Relaxed structures: Fm-3m Cu(110) on P3221 SiO2(01-11)

4 cells of Cu(110) on 1 of SiO2(01-11), with [1-10] along [2-1-10]; the film is strained by −3.4% and −4.2% in the plane and +4.2% along its normal. The learned potential PET-MAD placed the film on the substrate, for up to three pairs of terminations. DFT then relaxed up to 6 Å on each side of the interface, with the rest of the substrate held and the rest of the film rigid, and the same atoms of each slab alone.

The interface (Cu40O36Si18), relaxed in r2SCAN+rVV10:
94
Lattice="4.874 0 0 2.437 6.8404 0 0 0 46.08" pbc="T T F"
O 3.545 5.478 7.129
O 1.808 3.472 7.928
Si 2.731 4.816 8.243
O 4.761 1.616 8.393
Si 1.31 2.265 8.814
O 2.303 0.99 8.942
O 6.52 5.864 9.032
Si 3.807 0.562 9.099
O 3.58 4.306 9.601
O 1.1 2.708 10.374
O 4.152 0.84 11.045
Si 3.594 4.703 11.133
O 4.586 5.973 11.416
Si 5.047 2.236 11.566
O 2.179 5.136 11.768
O 4.017 3.386 11.995
Si 6.034 6.329 11.987
O 1.107 1.922 12.822
O 5.981 6.646 13.562
Si 1.132 2.183 14.418
O 4.112 5.115 14.566
O 2.092 3.445 14.738
Si 5.047 6.402 14.853
O 4.529 2.519 14.968
O 1.675 0.849 15.14
Si 3.569 3.78 15.289
O 5.981 6.158 16.143
O 3.544 4.042 16.884
Si 6.006 6.419 17.739
O 1.675 2.51 17.887
O 4.529 0.84 18.059
Si 2.61 3.797 18.174
O 4.529 6.755 18.29
O 6.549 5.085 18.462
Si 1.132 1.176 18.61
O 3.544 3.553 19.465
O 1.107 1.437 20.206
Si 3.565 3.818 21.064
O 6.552 6.753 21.152
O 4.528 5.085 21.333
Si 5.044 1.192 21.495
O 2.089 4.164 21.612
O 4.115 2.484 21.781
Si 5.996 5.434 21.895
O 1.103 0.922 22.787
O 5.932 5.766 23.468
Si 1.138 1.223 24.377
O 4.131 4.141 24.461
O 2.119 2.465 24.7
Si 5.087 5.412 24.799
O 4.526 1.546 24.917
O 4.11 6.716 25.149
Si 3.592 2.849 25.335
O 6.074 5.209 26.041
Cu 1.46 3.577 27.238
Cu 6.353 6.697 27.342
Cu 3.903 6.746 27.355
Cu 3.874 3.459 27.491
Cu 2.671 1.691 28.517
Cu 5.13 1.69 28.529
Cu 2.693 5.138 28.779
Cu 5.115 5.122 28.777
Cu 1.474 0.054 29.934
Cu 3.904 0.075 29.929
Cu 1.472 3.355 29.904
Cu 3.911 3.365 29.992
Cu 2.688 1.712 31.286
Cu 5.133 1.707 31.299
Cu 2.687 5.137 31.269
Cu 5.14 5.137 31.272
Cu 3.912 0.001 32.594
Cu 1.477 3.428 32.584
Cu 3.914 3.43 32.595
Cu 3.915 6.83 32.581
Cu 2.696 1.713 33.918
Cu 5.133 1.713 33.918
Cu 2.696 5.133 33.918
Cu 5.133 5.133 33.918
Cu 1.478 0.003 35.21
Cu 3.915 0.003 35.21
Cu 1.478 3.423 35.21
Cu 3.915 3.423 35.21
Cu 2.699 1.712 36.5
Cu 5.136 1.712 36.5
Cu 2.698 5.133 36.5
Cu 5.136 5.133 36.5
Cu 1.48 0.001 37.827
Cu 3.917 0.001 37.827
Cu 1.48 3.422 37.827
Cu 3.917 3.422 37.827
Cu 2.699 1.712 39.05
Cu 5.136 1.712 39.05
Cu 2.699 5.132 39.05
Cu 5.136 5.132 39.05

The strained slab of Fm-3m Cu(110) alone (Cu40), relaxed in r2SCAN+rVV10:
40
Lattice="4.874 0 0 2.437 6.8404 0 0 0 25.6" pbc="T T F"
Cu 1.491 0.007 6.932
Cu 3.928 0.007 6.932
Cu 1.491 3.428 6.932
Cu 3.928 3.428 6.932
Cu 2.709 1.718 8.156
Cu 5.146 1.718 8.156
Cu 2.709 5.138 8.156
Cu 5.146 5.138 8.156
Cu 1.491 0.007 9.495
Cu 3.928 0.007 9.495
Cu 1.491 3.428 9.495
Cu 3.928 3.428 9.495
Cu 2.709 1.718 10.795
Cu 5.146 1.718 10.795
Cu 2.709 5.138 10.795
Cu 5.146 5.138 10.795
Cu 1.49 0.008 12.124
Cu 3.927 0.008 12.124
Cu 1.49 3.428 12.124
Cu 3.927 3.428 12.124
Cu 2.708 1.718 13.448
Cu 5.145 1.718 13.448
Cu 2.708 5.138 13.448
Cu 5.145 5.138 13.448
Cu 1.49 0.008 14.739
Cu 3.928 0.008 14.739
Cu 1.49 3.428 14.739
Cu 3.928 3.428 14.739
Cu 2.711 1.717 16.029
Cu 5.148 1.717 16.029
Cu 2.711 5.138 16.029
Cu 5.148 5.138 16.029
Cu 1.493 0.006 17.356
Cu 3.929 0.006 17.356
Cu 1.492 3.427 17.356
Cu 3.929 3.427 17.356
Cu 2.711 1.717 18.58
Cu 5.148 1.717 18.58
Cu 2.711 5.137 18.58
Cu 5.148 5.137 18.58
